Relaxed surfaces of Sc4AsTe3 (Cmmm)

Miller indices refer to the conventional cell with roughly a = 8.3 Å, b = 11.6 Å, c = 4.1 Å. A slab's termination, or an adsorbate's site, needn't be the most stable one. Unless it was free, the lattice is the bulk crystal's, which may come from another functional.

A (201) slab with C added as an adsorbate (3 As, 1 C, 12 Sc and 9 Te atoms), relaxed in RPBE with the first 15 atoms held:
25
Lattice="8.2969 0 0 -0.0251 8.2969 0 0 0 21.1381" pbc="T T F"
Te 5.155 1.02 6.122
Te 1.005 5.158 6.122
Te 1.015 1.018 6.241
As 5.144 5.16 6.352
Sc 7.061 3.244 6.555
Sc 3.222 7.07 6.555
Sc 7.053 7.075 6.557
Sc 3.206 3.215 6.721
Sc 5.03 5.045 9.236
Sc 5.038 1.226 9.319
As 3.124 3.134 9.319
Te 7.273 3.134 9.319
Sc 1.21 5.041 9.319
Te 3.112 7.282 9.319
Te 7.26 7.282 9.319
Sc 1.216 1.219 9.339
C 4.822 1.341 11.739
Sc 3.232 2.929 11.893
Sc 6.663 2.576 12.038
Sc 3.319 7.923 12.062
As 1.049 1.165 12.176
Sc 7.628 7.359 12.152
Te 5.267 5.164 12.323
Te 1.284 5.314 12.369
Te 5.609 0.536 13.799

A (201) slab with C added as an adsorbate (3 As, 1 C, 12 Sc and 9 Te atoms), relaxed in RPBE with the first 15 atoms held:
25
Lattice="8.2969 0 0 -0.0251 8.2969 0 0 0 21.1381" pbc="T T F"
Te 5.155 1.02 6.122
Te 1.005 5.158 6.122
Te 1.015 1.018 6.241
As 5.144 5.16 6.352
Sc 7.061 3.244 6.555
Sc 3.222 7.07 6.555
Sc 7.053 7.075 6.557
Sc 3.206 3.215 6.721
Sc 5.03 5.045 9.236
Sc 5.038 1.226 9.319
As 3.124 3.134 9.319
Te 7.273 3.134 9.319
Sc 1.21 5.041 9.319
Te 3.112 7.282 9.319
Te 7.26 7.282 9.319
Sc 1.191 1.178 9.353
C 4.913 1.474 11.438
Sc 3.287 2.871 11.862
As 1.428 0.854 12.116
Sc 6.683 2.295 12.235
Sc 7.908 7.207 12.233
Te 0.987 4.756 12.312
Te 5.246 5.075 12.273
Sc 4.141 8.03 12.274
Te 6.313 0.214 14.239

A (201) slab with O added as an adsorbate (3 As, 1 O, 12 Sc and 9 Te atoms), relaxed in RPBE with the first 15 atoms held:
25
Lattice="8.2969 0 0 -0.0251 8.2969 0 0 0 21.1381" pbc="T T F"
Te 5.155 1.02 6.122
Te 1.005 5.158 6.122
Te 1.015 1.018 6.241
As 5.144 5.16 6.352
Sc 7.061 3.244 6.555
Sc 3.222 7.07 6.555
Sc 7.053 7.075 6.557
Sc 3.206 3.215 6.721
Sc 5.03 5.045 9.236
Sc 5.038 1.226 9.319
As 3.124 3.134 9.319
Te 7.273 3.134 9.319
Sc 1.21 5.041 9.319
Te 3.112 7.282 9.319
Te 7.26 7.282 9.319
Sc 1.23 1.217 9.24
Sc 3.108 3.059 11.896
As 0.939 1.294 11.974
Sc 7.137 3.066 12.103
Te 1.054 5.102 12.274
Te 5.183 5.214 12.389
Te 5.044 0.979 12.565
Sc 7.409 7.527 12.597
Sc 1.956 7.679 13.415
O 0.253 7.537 14.176

A (201) slab with O added as an adsorbate (3 As, 1 O, 12 Sc and 9 Te atoms), relaxed in RPBE with the first 15 atoms held:
25
Lattice="8.2969 0 0 -0.0251 8.2969 0 0 0 21.1381" pbc="T T F"
Te 5.155 1.02 6.122
Te 1.005 5.158 6.122
Te 1.015 1.018 6.241
As 5.144 5.16 6.352
Sc 7.061 3.244 6.555
Sc 3.222 7.07 6.555
Sc 7.053 7.075 6.557
Sc 3.206 3.215 6.721
Sc 5.03 5.045 9.236
Sc 5.038 1.226 9.319
As 3.124 3.134 9.319
Te 7.273 3.134 9.319
Sc 1.21 5.041 9.319
Te 3.112 7.282 9.319
Te 7.26 7.282 9.319
Sc 1.217 1.216 9.353
Sc 3.019 3.065 11.925
Sc 7.431 3.042 12.117
Sc 7.436 7.503 12.089
As 1.055 1.123 12.184
Te 5.27 5.182 12.313
Te 5.246 1.117 12.394
Te 1.048 5.215 12.389
Sc 3.03 7.42 13.193
O 2.978 7.463 14.883

A (010) slab (3 As, 12 Sc and 9 Te atoms), relaxed in r2SCAN with the first 8 atoms held:
24
Lattice="4.0517 0 0 0 8.2693 0 0 0 29.6533" pbc="T T F"
As 2.026 0 13.256
Sc 0 1.804 13.256
Te 2.026 4.135 13.256
Sc 0 6.465 13.256
Sc 2.026 0 15.921
Te 0 2.067 16.159
Te 0 6.202 16.159
Sc 2.026 4.135 16.397
As 2.026 4.135 7.344
Te 2.026 0 7.36
Sc 0 2.336 7.605
Sc 0 5.933 7.605
Sc 2.026 4.135 10.115
Te 0 2.071 10.403
Te 0 6.198 10.403
Sc 2.026 0 10.512
Te 2.026 0 18.903
As 2.026 4.135 19.007
Sc 0 2.34 19.199
Sc 0 5.929 19.199
Sc 2.026 4.135 21.585
Sc 2.026 0 21.666
Te 0 2.061 22.23
Te 0 6.209 22.23
